Relaxed structures: I41md TaAs(001) on Pm-3m Cu3Au(100)

5 cells of TaAs(001) on 4 of Cu3Au(100), with [120] along [010]; the film is strained by −3.0% and −3.0% in the plane and +2.9% along its normal. The learned potential PET-MAD placed the film on the substrate, for up to three pairs of terminations. DFT then relaxed up to 6 Å on each side of the interface, with the rest of the substrate held and the rest of the film rigid, and the same atoms of each slab alone.

The interface (20 As, 16 Au, 48 Cu and 20 Ta atoms), relaxed in r2SCAN+rVV10:
104
Lattice="7.4519 0 0 0 7.4519 0 0 0 38.4" pbc="T T F"
Au 3.724 3.723 6.665
Au 7.45 3.723 6.665
Au 3.724 7.449 6.665
Au 7.45 7.449 6.665
Cu 1.863 1.86 6.802
Cu 5.589 1.86 6.802
Cu 1.863 5.586 6.802
Cu 5.589 5.586 6.802
Cu 0.003 1.861 8.524
Cu 3.729 1.861 8.524
Cu 1.863 3.723 8.523
Cu 5.589 3.723 8.523
Cu 0.003 5.587 8.524
Cu 3.729 5.587 8.524
Cu 1.863 7.449 8.523
Cu 5.589 7.449 8.523
Au 3.725 0 10.384
Au 7.451 0 10.384
Cu 1.862 1.862 10.373
Cu 5.588 1.862 10.373
Au 3.725 3.725 10.384
Au 7.451 3.725 10.384
Cu 1.862 5.588 10.373
Cu 5.588 5.588 10.373
Cu 1.863 0 12.226
Cu 5.589 0 12.226
Cu 0 1.863 12.226
Cu 3.726 1.863 12.226
Cu 1.863 3.726 12.226
Cu 5.589 3.726 12.226
Cu 0 5.589 12.226
Cu 3.726 5.589 12.226
Au 0 0 14.089
Au 3.726 0 14.089
Cu 1.863 1.863 14.089
Cu 5.589 1.863 14.089
Au 0 3.726 14.089
Au 3.726 3.726 14.089
Cu 1.863 5.589 14.089
Cu 5.589 5.589 14.089
Cu 5.571 0.01 15.931
Cu 0.013 1.885 15.931
Cu 7.437 5.564 15.932
Cu 1.88 7.436 15.93
Cu 3.735 1.859 15.955
Cu 1.855 3.715 15.958
Cu 5.598 3.736 15.959
Cu 3.719 5.591 15.956
Cu 1.856 1.819 17.62
Cu 5.629 1.855 17.619
Cu 1.822 5.594 17.619
Cu 5.596 5.623 17.629
Au 7.449 7.449 17.809
Au 3.726 3.724 17.854
Au 3.727 7.449 17.934
Au 0.003 3.72 17.962
Cu 1.846 0.294 19.731
Cu 7.149 1.819 19.742
Cu 4.467 1.993 19.722
Cu 2.012 2.956 19.737
Cu 5.451 4.472 19.74
Cu 2.984 5.451 19.723
Cu 0.303 5.619 19.738
Cu 5.596 7.141 19.741
Ta 2.979 1.521 21.819
Ta 5.89 2.944 21.808
Ta 1.556 4.467 21.803
Ta 4.469 5.885 21.825
Ta 7.451 7.431 21.75
As 5.21 0.686 22.822
As 0.717 2.228 22.805
As 6.732 5.182 22.806
As 2.236 6.722 22.823
As 3.722 3.703 22.884
Ta 6.7 1.475 24.801
Ta 2.221 2.954 24.817
Ta 5.226 4.452 24.816
Ta 0.748 5.932 24.802
Ta 3.724 7.429 24.812
As 1.481 0.719 25.846
As 5.967 6.687 25.846
As 4.466 2.214 25.853
As 7.449 3.703 25.854
As 2.982 5.193 25.853
Ta 5.215 0.723 27.828
Ta 0.743 2.213 27.828
Ta 3.724 3.704 27.828
Ta 6.705 5.194 27.828
Ta 2.234 6.684 27.828
As 2.979 1.468 28.862
As 5.96 2.958 28.862
As 1.489 4.449 28.862
As 4.47 5.939 28.862
As 7.45 7.429 28.862
Ta 1.492 0.721 30.879
Ta 4.473 2.211 30.879
Ta 0.002 3.701 30.879
Ta 2.983 5.192 30.879
Ta 5.963 6.682 30.879
As 6.704 1.464 31.881
As 2.233 2.955 31.881
As 5.213 4.445 31.881
As 0.742 5.936 31.881
As 3.723 7.426 31.881

The strained slab of I41md TaAs(001) alone (20 As and 20 Ta atoms), relaxed in r2SCAN+rVV10:
40
Lattice="7.4519 0 0 0 7.4519 0 0 0 23.04" pbc="T T F"
Ta 2.979 1.456 6.439
Ta 5.96 2.946 6.439
Ta 1.488 4.437 6.439
Ta 4.469 5.927 6.439
Ta 7.45 7.418 6.439
As 5.214 0.711 7.375
As 0.743 2.201 7.375
As 3.724 3.691 7.375
As 6.705 5.182 7.375
As 2.233 6.672 7.375
Ta 6.705 1.456 9.349
Ta 2.234 2.946 9.349
Ta 5.214 4.437 9.349
Ta 0.743 5.927 9.349
Ta 3.724 7.417 9.349
As 1.488 0.711 10.396
As 4.469 2.201 10.396
As 7.45 3.691 10.396
As 2.979 5.182 10.396
As 5.96 6.672 10.396
Ta 5.215 0.711 12.366
Ta 0.743 2.201 12.366
Ta 3.724 3.692 12.366
Ta 6.705 5.182 12.366
Ta 2.234 6.672 12.366
As 2.979 1.456 13.399
As 5.96 2.946 13.399
As 1.489 4.437 13.399
As 4.47 5.927 13.399
As 7.45 7.417 13.399
Ta 1.492 0.709 15.416
Ta 4.473 2.199 15.416
Ta 0.002 3.689 15.416
Ta 2.983 5.18 15.416
Ta 5.963 6.67 15.416
As 6.704 1.452 16.418
As 2.233 2.943 16.418
As 5.213 4.433 16.418
As 0.742 5.924 16.418
As 3.723 7.414 16.418

The interface (20 As, 16 Au, 48 Cu and 20 Ta atoms), relaxed in r2SCAN+rVV10:
104
Lattice="7.4519 0 0 0 7.4519 0 0 0 38.4" pbc="T T F"
Cu 3.724 1.86 6.646
Cu 7.449 1.86 6.646
Cu 1.861 3.721 6.646
Cu 5.587 3.721 6.646
Cu 3.724 5.586 6.646
Cu 7.449 5.586 6.646
Cu 1.861 7.447 6.646
Cu 5.587 7.447 6.646
Cu 1.861 1.862 8.444
Cu 5.587 1.862 8.444
Cu 1.861 5.588 8.444
Cu 5.587 5.588 8.444
Au 3.725 0 8.452
Au 7.451 0 8.452
Au 3.725 3.726 8.452
Au 7.451 3.726 8.452
Cu 3.717 1.862 10.311
Cu 7.443 1.862 10.311
Cu 1.861 3.724 10.312
Cu 5.587 3.724 10.312
Cu 3.717 5.588 10.311
Cu 7.443 5.588 10.311
Cu 1.861 7.45 10.312
Cu 5.587 7.45 10.312
Au 0 0 12.163
Au 3.726 0 12.163
Cu 1.863 1.863 12.163
Cu 5.589 1.863 12.163
Au 0 3.726 12.163
Au 3.726 3.726 12.163
Cu 1.863 5.589 12.163
Cu 5.589 5.589 12.163
Cu 1.863 0 14.026
Cu 5.589 0 14.026
Cu 0 1.863 14.026
Cu 3.726 1.863 14.026
Cu 1.863 3.726 14.026
Cu 5.589 3.726 14.026
Cu 0 5.589 14.026
Cu 3.726 5.589 14.026
Cu 1.867 1.861 15.847
Cu 5.591 5.589 15.848
Au 3.734 0.023 15.881
Au 7.43 0.001 15.881
Cu 5.592 1.861 15.908
Au 3.756 3.723 15.88
Au 7.449 3.702 15.88
Cu 1.867 5.589 15.979
Cu 1.841 0.146 17.681
Cu 1.904 3.58 17.669
Cu 3.876 5.618 17.679
Cu 7.312 5.565 17.674
Cu 5.567 0.07 17.812
Cu 7.402 1.834 17.799
Cu 3.792 1.88 17.806
Cu 5.617 3.648 17.805
Cu 1.865 5.59 19.088
Cu 1.88 1.863 19.618
Au 0.148 3.737 19.616
Au 3.721 3.853 19.635
Cu 5.601 5.574 19.609
Au 0.013 7.328 19.641
Au 3.6 7.427 19.654
Cu 5.6 1.866 19.924
Ta 1.935 5.577 21.7
Ta 0.494 1.171 21.891
Ta 3.372 2.517 21.885
Ta 6.319 4.138 21.875
Ta 5.002 7.021 21.867
As 5.661 1.853 22.839
As 2.692 0.277 22.87
As 1.175 3.417 22.862
As 4.095 4.823 22.861
As 7.224 6.327 22.865
Ta 4.174 1.089 24.835
Ta 7.148 2.61 24.834
Ta 5.66 5.575 24.825
Ta 2.674 4.082 24.853
Ta 1.194 7.067 24.857
As 6.408 0.359 25.878
As 1.936 1.849 25.88
As 4.914 3.339 25.878
As 0.438 4.832 25.89
As 3.431 6.316 25.89
Ta 2.68 0.359 27.862
Ta 5.661 1.849 27.862
Ta 1.19 3.339 27.862
Ta 4.171 4.83 27.862
Ta 7.152 6.32 27.862
As 0.445 1.104 28.896
As 3.426 2.594 28.896
As 6.407 4.084 28.896
As 1.936 5.575 28.896
As 4.916 7.065 28.896
Ta 6.41 0.357 30.913
Ta 1.939 1.847 30.913
Ta 4.92 3.337 30.913
Ta 0.449 4.828 30.913
Ta 3.429 6.318 30.913
As 4.17 1.1 31.915
As 7.151 2.591 31.915
As 2.679 4.081 31.915
As 5.66 5.572 31.915
As 1.189 7.062 31.915
